Relaxed surfaces of CoSi (P213)

Miller indices refer to the conventional cell with roughly a = 4.4 Å. A slab's termination, or an adsorbate's site, needn't be the most stable one. Unless it was free, the lattice is the bulk crystal's, which may come from another functional.

A (201) slab (16 Co and 16 Si atoms), relaxed in RPBE:
32
Lattice="4.458 0 0 0 9.9685 0 0 0 20.6262" pbc="T T F"
Si 2.697 3.46 7.009
Co 1.743 8.409 7.172
Si 1.727 0.802 7.253
Co 2.727 5.758 7.298
Si 4.006 9.141 7.305
Si 0.469 6.484 7.448
Co 0.506 4.151 7.507
Co 3.95 1.586 7.623
Co 1.727 2.334 9.044
Si 2.664 7.406 8.985
Si 1.834 4.823 9.237
Co 2.677 9.748 9.211
Si 4.029 3.181 9.35
Co 0.487 8.178 9.484
Si 0.388 0.533 9.606
Co 4.033 5.636 9.614
Si 2.617 1.461 11.02
Co 1.804 6.326 11.012
Co 2.716 3.785 11.143
Si 1.8 8.781 11.276
Co 0.448 2.214 11.415
Si 4.063 7.14 11.389
Si 0.435 4.557 11.641
Co 3.956 9.629 11.582
Co 1.721 0.407 13.003
Co 2.736 7.811 13.119
Si 2.698 5.478 13.178
Si 1.777 2.821 13.321
Co 0.498 6.204 13.328
Si 3.956 1.192 13.373
Co 3.972 3.554 13.454
Si 0.468 8.502 13.617

A (201) slab with H added as an adsorbate (32 Co, 1 H and 32 Si atoms), relaxed in RPBE with the first 32 atoms held:
65
Lattice="8.9161 0 0 0 9.9685 0 0 0 20.6262" pbc="T T F"
Si 2.697 3.46 5.759
Si 7.155 3.46 5.759
Co 1.743 8.409 5.922
Co 6.201 8.409 5.922
Si 1.727 0.802 6.003
Si 6.185 0.802 6.003
Co 2.727 5.758 6.048
Co 7.185 5.758 6.048
Si 4.006 9.141 6.055
Si 8.464 9.141 6.055
Si 0.469 6.484 6.198
Si 4.927 6.484 6.198
Co 0.506 4.151 6.257
Co 4.965 4.151 6.257
Co 3.95 1.586 6.373
Co 8.408 1.586 6.373
Si 2.664 7.406 7.735
Si 7.123 7.406 7.735
Co 1.727 2.334 7.794
Co 6.185 2.334 7.794
Si 1.834 4.823 7.987
Si 6.292 4.823 7.987
Co 2.677 9.748 7.961
Co 7.135 9.748 7.961
Si 4.029 3.181 8.1
Si 8.488 3.181 8.1
Co 0.487 8.178 8.234
Co 4.945 8.178 8.234
Si 0.388 0.533 8.356
Si 4.846 0.533 8.356
Co 4.033 5.636 8.364
Co 8.491 5.636 8.364
Co 6.251 6.33 9.75
Si 2.623 1.452 9.767
Si 7.08 1.462 9.773
Co 1.797 6.329 9.772
Co 2.715 3.778 9.898
Co 7.178 3.789 9.897
Si 1.802 8.778 10.024
Si 6.263 8.788 10.027
Si 4.059 7.141 10.139
Si 8.521 7.133 10.143
Co 0.454 2.211 10.164
Co 4.912 2.216 10.161
Co 3.959 9.62 10.333
Co 8.419 9.635 10.343
Si 0.446 4.552 10.353
Si 4.893 4.556 10.389
Co 1.725 0.386 11.755
Co 6.195 0.415 11.759
Si 2.715 5.471 11.944
Si 7.122 5.476 11.888
Co 2.734 7.803 11.874
Co 7.196 7.799 11.858
Si 3.967 1.182 12.119
Si 8.432 1.23 12.13
Si 1.802 2.764 12.063
Si 6.265 2.836 12.06
Co 0.498 6.125 12.127
Co 4.953 6.206 12.079
Co 3.977 3.54 12.201
Co 8.484 3.622 12.216
Si 0.473 8.46 12.36
Si 4.932 8.502 12.366
H 0.337 4.738 13.148

A (201) slab with H added as an adsorbate (32 Co, 1 H and 32 Si atoms), relaxed in RPBE with the first 32 atoms held:
65
Lattice="8.9161 0 0 0 9.9685 0 0 0 20.6262" pbc="T T F"
Si 2.697 3.46 5.759
Si 7.155 3.46 5.759
Co 1.743 8.409 5.922
Co 6.201 8.409 5.922
Si 1.727 0.802 6.003
Si 6.185 0.802 6.003
Co 2.727 5.758 6.048
Co 7.185 5.758 6.048
Si 4.006 9.141 6.055
Si 8.464 9.141 6.055
Si 0.469 6.484 6.198
Si 4.927 6.484 6.198
Co 0.506 4.151 6.257
Co 4.965 4.151 6.257
Co 3.95 1.586 6.373
Co 8.408 1.586 6.373
Si 2.664 7.406 7.735
Si 7.123 7.406 7.735
Co 1.727 2.334 7.794
Co 6.185 2.334 7.794
Si 1.834 4.823 7.987
Si 6.292 4.823 7.987
Co 2.677 9.748 7.961
Co 7.135 9.748 7.961
Si 4.029 3.181 8.1
Si 8.488 3.181 8.1
Co 0.487 8.178 8.234
Co 4.945 8.178 8.234
Si 0.388 0.533 8.356
Si 4.846 0.533 8.356
Co 4.033 5.636 8.364
Co 8.491 5.636 8.364
Si 2.622 1.467 9.774
Si 7.082 1.456 9.76
Co 1.8 6.326 9.761
Co 6.263 6.326 9.765
Co 2.719 3.789 9.896
Co 7.17 3.785 9.897
Si 1.8 8.782 10.026
Si 6.257 8.782 10.026
Si 4.063 7.139 10.141
Si 8.523 7.141 10.14
Co 0.449 2.217 10.166
Co 4.918 2.206 10.161
Co 3.958 9.625 10.324
Co 8.409 9.627 10.336
Si 0.437 4.554 10.393
Si 4.889 4.557 10.376
Co 1.729 0.41 11.748
Co 6.181 0.418 11.763
Si 2.701 5.476 11.93
Si 7.172 5.487 11.924
Co 2.739 7.811 11.867
Co 7.198 7.814 11.868
Si 3.954 1.187 12.112
Si 8.422 1.19 12.126
Si 1.78 2.833 12.081
Si 6.232 2.797 12.08
Co 0.508 6.208 12.078
Co 4.959 6.203 12.08
Co 8.415 3.545 12.201
Co 3.992 3.559 12.209
Si 0.472 8.506 12.366
Si 4.928 8.505 12.365
H 5.131 3.623 13.305
